Relaxed surfaces of Ti4Ge3Si (P21/m)

Miller indices refer to the conventional cell with roughly a = 5.1 Å, b = 3.7 Å, c = 13.4 Å, beta = 90.1°. A slab's termination, or an adsorbate's site, needn't be the most stable one. Unless it was free, the lattice is the bulk crystal's, which may come from another functional.

A (014) slab (30 Ge, 10 Si and 40 Ti atoms), relaxed in r2SCAN:
80
Lattice="5.0782 0 0 -0.0517 19.9042 0 0 0 25.376" pbc="T T F"
Ge 4.272 0.61 7.217
Ge 3.327 5.554 7.204
Ge 4.271 10.571 7.226
Si 3.311 15.528 7.282
Ti 4.486 3.141 7.665
Ti 3.193 8.097 7.666
Ge 0.739 8.673 7.747
Ti 4.414 13.103 7.7
Ti 3.169 18.032 7.673
Ge 1.807 13.676 7.805
Ge 0.713 18.645 7.769
Si 1.847 3.726 7.887
Ti 1.849 1.132 8.104
Ti 0.678 6.052 8.066
Ti 1.86 11.067 8.063
Ti 0.631 16.044 8.067
Ge 3.236 2.789 9.844
Si 3.186 12.741 9.836
Ti 4.452 0.443 9.939
Ti 3.242 5.396 9.914
Ge 4.375 7.795 9.871
Ti 3.228 15.312 9.915
Ge 4.324 17.735 9.884
Ti 4.367 10.409 9.956
Ti 0.644 3.33 10.404
Ti 1.904 8.341 10.416
Ti 0.575 13.303 10.405
Ti 1.847 18.324 10.467
Si 1.772 0.974 10.617
Ge 0.838 5.927 10.602
Ge 1.726 10.923 10.602
Ge 0.825 15.889 10.612
Ge 3.33 0.038 12.313
Ge 4.263 5.038 12.332
Si 3.284 9.988 12.301
Ge 4.22 14.978 12.335
Ti 3.217 2.63 12.435
Ti 3.214 12.546 12.396
Ti 4.39 7.641 12.476
Ti 4.419 17.574 12.473
Ti 0.688 0.616 12.9
Ti 1.861 5.628 12.941
Ti 0.607 10.587 12.903
Ge 0.815 3.219 13.044
Ge 0.806 13.184 13.041
Ti 1.812 15.615 12.98
Ge 1.748 8.22 13.063
Si 1.743 18.173 13.075
Ge 4.24 2.331 14.774
Si 3.306 7.283 14.759
Ge 4.202 12.273 14.764
Ge 3.301 17.238 14.774
Ti 3.18 9.838 14.909
Ti 4.434 4.927 14.972
Ti 4.451 14.858 14.971
Ti 3.123 19.821 14.96
Ti 0.627 7.815 15.437
Ti 0.659 17.753 15.42
Ge 0.703 0.462 15.505
Ti 1.836 2.861 15.462
Ge 1.842 5.468 15.532
Ge 0.703 10.426 15.492
Ti 1.798 12.849 15.461
Si 1.841 15.421 15.54
Ti 4.401 2.205 17.31
Ti 3.229 7.125 17.272
Ti 4.395 12.118 17.309
Ti 3.167 17.095 17.313
Si 3.231 4.532 17.489
Ge 4.313 9.516 17.607
Ge 3.219 14.485 17.571
Ge 4.287 19.489 17.629
Ti 1.886 0.16 17.71
Ti 0.593 5.117 17.711
Ti 1.857 10.13 17.703
Ti 0.613 15.058 17.676
Si 1.716 12.633 18.094
Ge 0.755 17.59 18.15
Ge 1.752 2.703 18.172
Ge 0.806 7.648 18.159

A (100) slab (18 Ge, 6 Si and 24 Ti atoms), relaxed in r2SCAN:
48
Lattice="3.7009 0 0 0 13.3055 0 0 0 28.6709" pbc="T T F"
Ge 2.776 0.211 7.42
Ge 2.776 6.795 7.452
Ti 0.925 1.932 7.606
Ti 0.925 8.502 7.602
Ge 2.776 10.262 8.235
Si 2.776 3.596 8.318
Ti 0.925 5.421 8.622
Ti 0.925 12.144 8.622
Ti 2.776 1.184 9.928
Ti 2.776 7.881 9.945
Ge 0.925 3.005 10.049
Si 0.925 9.67 9.986
Ge 0.925 6.322 11.002
Ti 2.776 11.104 11.038
Ge 0.925 12.959 11.02
Ti 2.776 4.469 11.142
Ti 0.925 8.812 12.417
Ti 0.925 2.188 12.497
Ge 2.776 0.349 12.613
Ge 2.776 6.975 12.637
Ge 2.776 10.301 13.523
Si 2.776 3.636 13.583
Ti 0.925 5.414 13.641
Ti 0.925 12.122 13.657
Ti 2.776 1.203 15.014
Ti 2.776 7.911 15.029
Ge 0.925 3.024 15.148
Si 0.925 9.689 15.087
Ge 0.925 6.35 16.034
Ge 0.925 12.977 16.058
Ti 2.776 11.137 16.174
Ti 2.776 4.513 16.254
Ti 0.925 8.857 17.529
Ti 0.925 2.221 17.633
Ge 2.776 0.366 17.651
Ge 2.776 7.003 17.668
Ge 2.776 10.321 18.622
Si 2.776 3.656 18.685
Ti 0.925 5.444 18.726
Ti 0.925 12.142 18.742
Ti 2.776 1.182 20.049
Ti 2.776 7.905 20.048
Ge 0.925 3.063 20.436
Si 0.925 9.729 20.353
Ti 2.776 4.824 21.069
Ti 2.776 11.393 21.065
Ge 0.925 6.531 21.219
Ge 0.925 13.114 21.251

A (012) slab (24 Ge, 8 Si and 32 Ti atoms), relaxed in r2SCAN:
64
Lattice="5.0782 0 0 -0.0517 15.2256 0 0 0 27.1411" pbc="T T F"
Ge 1.997 4.868 7.633
Ti 4.543 4.036 7.703
Ti 4.543 11.659 7.676
Si 1.987 12.469 7.694
Ge 4.275 1.561 7.893
Ge 4.236 9.18 7.909
Ti 1.889 2.368 8.59
Ti 1.835 10.005 8.637
Ti 3.189 6.948 9.023
Ti 3.162 14.572 9
Ge 0.764 0.035 9.064
Ge 0.736 7.679 9.106
Si 3.219 4.505 9.737
Ge 3.223 12.108 9.771
Ti 0.586 5.244 10.046
Ti 0.615 12.839 10.046
Ti 4.378 2.341 10.572
Ti 4.41 9.926 10.584
Ge 1.736 3.056 11.033
Si 1.725 10.673 11.059
Ge 4.271 7.448 11.298
Ge 4.272 15.074 11.275
Ti 1.88 0.553 11.677
Ti 1.828 8.212 11.727
Ti 3.213 5.193 12.192
Ti 3.164 12.852 12.226
Ge 0.792 5.969 12.579
Ge 0.742 13.568 12.57
Si 3.29 2.724 12.921
Ge 3.281 10.343 12.945
Ti 0.616 3.486 13.328
Ti 0.644 11.078 13.339
Ti 4.382 0.55 13.802
Ti 4.411 8.141 13.813
Ge 1.745 1.284 14.196
Si 1.737 8.904 14.22
Ge 4.234 5.658 14.562
Ge 4.233 13.285 14.571
Ti 1.814 6.434 14.95
Ti 1.811 14.001 14.915
Ti 3.198 3.415 15.414
Ti 3.146 11.074 15.464
Ge 0.755 4.179 15.843
Ge 0.703 11.779 15.866
Si 3.301 0.954 16.082
Ge 3.29 8.572 16.108
Ti 0.616 1.702 16.557
Ti 0.648 9.286 16.569
Ti 4.44 6.383 17.095
Ti 4.36 14.014 17.095
Si 1.808 7.122 17.404
Ge 1.752 14.745 17.37
Ge 4.29 3.948 18.035
Ti 1.838 4.679 18.118
Ge 4.262 11.592 18.077
Ti 1.813 12.281 18.141
Ti 3.191 1.622 18.504
Ti 3.138 9.26 18.552
Ge 0.79 2.447 19.232
Ge 0.751 10.066 19.248
Ti 0.484 7.592 19.438
Si 2.987 14.384 19.447
Ge 3.029 6.759 19.508
Ti 0.431 15.194 19.465
